Relaxed surfaces of CaSnMgS4 (P4122)

Miller indices refer to the conventional cell with roughly a = 7.7 Å, c = 10.9 Å. A slab's termination, or an adsorbate's site, needn't be the most stable one. Unless it was free, the lattice is the bulk crystal's, which may come from another functional.

A (110) slab (8 Ca, 8 Mg, 32 S and 8 Sn atoms), relaxed in r2SCAN+rVV10 with the first 26 atoms held:
56
Lattice="10.6781 0 0 0 11.0449 0 0 0 26.0649" pbc="T T F"
S 2.553 1.368 11.463
S 5.456 9.677 11.463
Sn 8.009 4.097 11.607
Sn 0 6.948 11.607
Ca 5.339 1.38 11.652
S 8.125 1.569 11.665
S 10.557 4.325 11.674
S 8.129 6.72 11.674
S 10.561 9.475 11.665
Ca 2.67 9.665 11.652
S 5.46 4.164 11.835
S 2.549 6.881 11.835
Mg 1.335 2.826 13.032
Mg 6.674 8.219 13.032
S 7.888 4.164 14.23
S 0.121 6.881 14.23
Ca 8.009 1.38 14.413
S 5.222 1.569 14.4
S 2.79 4.325 14.391
S 5.218 6.72 14.391
S 2.786 9.475 14.4
Ca 0 9.665 14.413
Sn 5.339 4.097 14.458
Sn 2.67 6.948 14.458
S 0.117 1.368 14.602
S 7.892 9.677 14.602
S 0.246 1.298 8.454
S 7.649 9.708 8.467
S 4.981 1.24 8.712
S 2.664 4.115 8.734
S 4.901 7.071 8.691
Mg 2.416 7.411 8.746
S 2.797 9.77 8.765
Ca 10.564 4.031 8.912
Ca 7.768 6.951 8.938
S 0.059 6.873 9.045
Sn 2.573 1.652 9.076
S 7.849 4.219 9.144
Sn 5.265 9.73 9.051
Mg 9.303 11.035 10.011
Mg 4.094 5.356 10.288
Mg 9.433 5.689 15.776
Mg 3.964 0.01 16.054
S 2.51 6.826 16.921
Sn 10.604 1.315 17.014
S 5.398 4.172 17.019
Sn 7.912 9.393 16.989
Ca 2.429 4.094 17.127
Ca 5.225 7.014 17.153
S 8.136 1.275 17.3
Mg 7.755 3.634 17.319
S 8.003 6.93 17.331
S 10.24 3.974 17.374
S 10.32 9.805 17.353
S 2.31 1.337 17.598
S 5.585 9.747 17.611

A (110) slab (8 Ca, 8 Mg, 32 S and 8 Sn atoms), relaxed in r2SCAN+rVV10 with the first 28 atoms held:
56
Lattice="10.6781 0 0 0 11.0449 0 0 0 24.8677" pbc="T T F"
Mg 9.343 0 10.207
Mg 4.004 5.522 10.336
S 2.553 1.368 11.463
S 5.456 9.677 11.463
Sn 8.009 4.097 11.607
Sn 0 6.948 11.607
Ca 5.339 1.38 11.652
S 8.125 1.569 11.665
S 10.557 4.325 11.674
S 8.129 6.72 11.674
S 10.561 9.475 11.665
Ca 2.67 9.665 11.652
S 5.46 4.164 11.835
S 2.549 6.881 11.835
Mg 1.335 2.826 13.032
Mg 6.674 8.219 13.032
S 7.888 4.164 14.23
S 0.121 6.881 14.23
Ca 8.009 1.38 14.413
S 5.222 1.569 14.4
S 2.79 4.325 14.391
S 5.218 6.72 14.391
S 2.786 9.475 14.4
Ca 0 9.665 14.413
Sn 5.339 4.097 14.458
Sn 2.67 6.948 14.458
S 0.117 1.368 14.602
S 7.892 9.677 14.602
S 0.055 1.327 8.599
Mg 5.494 3.663 8.587
S 3.008 4.134 8.627
S 5 6.911 8.627
Mg 2.515 7.382 8.587
S 7.953 9.718 8.599
S 5.356 1.316 8.854
Ca 0.109 3.988 8.936
Ca 7.9 7.057 8.936
S 2.652 9.729 8.854
Sn 2.544 1.301 8.954
S 7.864 4.245 9.04
S 0.145 6.8 9.04
Sn 5.465 9.744 8.954
Mg 9.343 5.522 15.751
Mg 4.004 0 15.962
Sn 0.337 1.973 16.904
S 5.481 4.133 16.923
S 2.528 6.912 16.923
Sn 7.672 9.072 16.904
Ca 2.791 4.184 17.174
Ca 5.217 6.861 17.174
S 0.004 4.257 17.377
S 8.005 6.788 17.377
S 2.517 1.338 17.577
S 5.492 9.707 17.577
S 8.992 0.988 17.805
S 9.695 10.057 17.805

A (100) slab (8 Ca, 8 Mg, 32 S and 8 Sn atoms), relaxed in r2SCAN+rVV10 with the first 28 atoms held:
56
Lattice="7.81 0 0 0 10.6781 0 0 0 28.9467" pbc="T T F"
S 5.733 2.553 11.386
S 2.077 2.786 11.386
Ca 1.952 0 11.529
Ca 5.858 5.339 11.529
S 2.077 7.892 11.672
S 5.733 8.125 11.672
Sn 3.905 8.009 13.418
Mg 5.812 1.335 13.527
Mg 1.998 4.004 13.527
Ca 0 8.009 13.481
S 0.143 0.117 13.606
S 7.667 5.222 13.606
S 4.019 5.46 13.627
S 3.791 10.557 13.627
S 5.712 7.888 15.32
S 2.098 8.129 15.32
Sn 1.889 0 15.434
Sn 5.921 5.339 15.434
S 2.098 2.549 15.548
S 5.712 2.79 15.548
S 3.791 0.121 17.241
S 4.019 5.218 17.241
S 7.667 5.456 17.262
Mg 1.998 6.674 17.341
Mg 5.812 9.343 17.341
S 0.143 10.561 17.262
Ca 0 2.67 17.387
Sn 3.905 2.67 17.45
S 5.751 7.7 7.253
S 2.059 8.317 7.253
S 2.162 2.181 7.661
S 5.648 3.158 7.661
Sn 5.802 5.552 8.13
Sn 2.008 10.465 8.13
Mg 1.943 7.018 9.349
Mg 5.867 8.999 9.349
Ca 0 2.67 9.474
S 3.997 0.037 9.593
Sn 3.905 2.67 9.615
S 3.813 5.302 9.593
S 7.797 5.474 9.557
S 0.013 10.543 9.557
S 5.703 2.464 19.217
S 2.107 2.875 19.217
S 1.851 7.979 19.344
S 5.959 8.038 19.344
Ca 1.817 0.136 19.596
Ca 5.993 5.203 19.596
Sn 3.905 8.009 20.591
Mg 5.801 0.549 20.754
Mg 2.008 4.79 20.754
Ca 0 8.009 21.477
S 7.754 5.357 21.61
S 4.031 5.867 21.614
S 3.779 10.15 21.614
S 0.056 10.66 21.61

A (001) slab (8 Ca, 8 Mg, 32 S and 8 Sn atoms), relaxed in r2SCAN+rVV10 with the first 26 atoms held:
56
Lattice="7.81 0 0 0 15.6199 0 0 0 25.6981" pbc="T T F"
S 0.143 2.077 11.398
S 3.791 5.712 11.393
S 0.143 9.887 11.398
S 3.791 13.522 11.393
Ca 1.952 0 11.514
Sn 1.889 3.905 11.514
Ca 1.952 7.81 11.514
Sn 1.889 11.715 11.514
S 3.791 2.098 11.635
S 0.143 5.733 11.631
S 3.791 9.908 11.635
S 0.143 13.543 11.631
Mg 5.812 5.812 12.849
Mg 5.812 13.622 12.849
S 5.733 0.143 14.067
S 2.098 3.791 14.063
S 5.733 7.953 14.067
S 2.098 11.601 14.063
Sn 3.905 1.889 14.184
Ca 0 1.952 14.184
Sn 3.905 9.699 14.184
Ca 0 9.762 14.184
S 2.077 0.143 14.301
S 5.712 3.791 14.305
S 2.077 7.953 14.301
S 5.712 11.601 14.305
S 5.611 4.21 8.412
S 5.423 11.748 8.432
S 2.139 7.596 8.543
Mg 3.526 9.648 8.6
S 2.172 15.166 8.555
S 5.509 7.991 8.82
Ca 7.792 13.483 8.837
Ca 7.62 6.016 8.889
S 5.892 15.46 8.916
S 1.969 4.096 8.985
Sn 3.84 5.805 8.966
S 2.019 11.571 8.987
Sn 4.068 13.798 8.996
Mg 5.778 2.13 9.976
Mg 5.919 10.029 10.245
Mg 2.323 5.949 15.497
Mg 2.07 13.481 15.78
Sn 5.887 3.997 16.705
S 3.961 9.824 16.668
Sn 5.847 11.722 16.736
S 7.623 13.598 16.734
S 3.875 2.167 16.778
Ca 5.693 15.422 16.825
S 0.224 5.492 16.925
Ca 5.905 7.868 16.854
Mg 1.678 3.399 17.018
S 7.539 10.014 17.095
S 7.412 2.099 17.156
S 4.152 5.626 17.293
S 4.042 13.339 17.33

A (112) slab (12 Ca, 12 Mg, 48 S and 12 Sn atoms), relaxed in r2SCAN+rVV10 with the first 28 atoms held:
84
Lattice="11.0449 0 0 0 15.3627 0 0 0 25.0458" pbc="T T F"
S 4.155 6.354 11.348
Mg 0 0.585 11.519
S 9.686 2.675 11.523
S 4.325 10.072 11.462
S 9.475 10.069 11.471
Sn 6.948 14.013 11.533
Ca 6.903 2.459 11.563
Mg 2.697 4.379 11.564
S 9.686 6.084 11.604
Ca 6.903 6.299 11.564
Mg 0 8.174 11.608
Sn 6.948 10.108 11.595
Mg 2.826 12.061 11.564
S 4.325 14.049 11.666
S 9.475 14.053 11.657
S 4.155 2.404 11.779
S 6.881 12.044 13.269
S 1.569 0.383 13.408
S 6.72 0.374 13.411
S 6.89 8.372 13.436
Sn 4.097 0.506 13.452
Sn 9.62 4.282 13.514
Ca 4.142 8.155 13.483
S 1.368 11.779 13.53
Ca 9.665 11.996 13.483
S 1.197 4.414 13.555
S 7.092 4.405 13.558
S 1.359 8.107 13.697
S 9.779 10.336 7.365
S 10.234 14.135 7.412
S 3.576 14.179 7.436
Sn 1.627 2.72 7.577
S 4.057 6.805 7.633
S 4.061 10.223 7.676
Ca 1.342 10.385 7.723
S 9.661 2.769 7.766
S 9.726 6.363 7.848
S 4.141 2.919 7.939
Ca 1.365 6.461 8
Mg 8.823 8.494 8.407
Sn 1.369 14.21 8.366
Mg 9.066 0.643 8.521
Mg 4.715 12.296 8.532
Mg 4.869 4.963 8.911
Ca 9.545 12.093 9.395
Ca 4.235 0.774 9.497
Sn 9.587 4.496 9.493
Sn 4.079 8.449 9.457
S 1.437 0.891 9.605
S 1.212 4.325 9.582
S 6.941 0.328 9.668
S 7.077 4.394 9.666
S 6.729 8.434 9.717
S 1.518 8.543 9.71
S 6.808 12.122 9.826
S 1.28 12.242 9.754
S 9.792 6.157 15.235
S 4.232 2.305 15.293
S 3.915 6.121 15.306
S 9.761 9.924 15.268
S 4.266 13.972 15.287
S 9.61 2.405 15.354
Mg 8.199 8.002 15.424
Sn 1.392 9.988 15.43
Mg 5.647 4.429 15.499
Sn 1.36 6.156 15.493
Mg 5.708 11.869 15.483
Mg 7.994 0.495 15.572
Ca 1.393 2.362 15.576
S 3.974 10.105 15.636
Ca 1.43 13.834 15.569
S 9.596 13.904 15.559
Sn 9.405 11.805 16.804
Sn 4.434 0.466 16.937
S 1.387 8.11 17.122
Ca 9.503 4.382 17.259
S 1.188 4.508 17.307
Ca 4.195 7.921 17.281
S 6.924 7.287 17.424
S 0.753 11.689 17.374
S 7.169 11.439 17.468
S 2.171 0.398 17.618
S 6.818 5.17 17.551
S 6.655 0.633 17.663
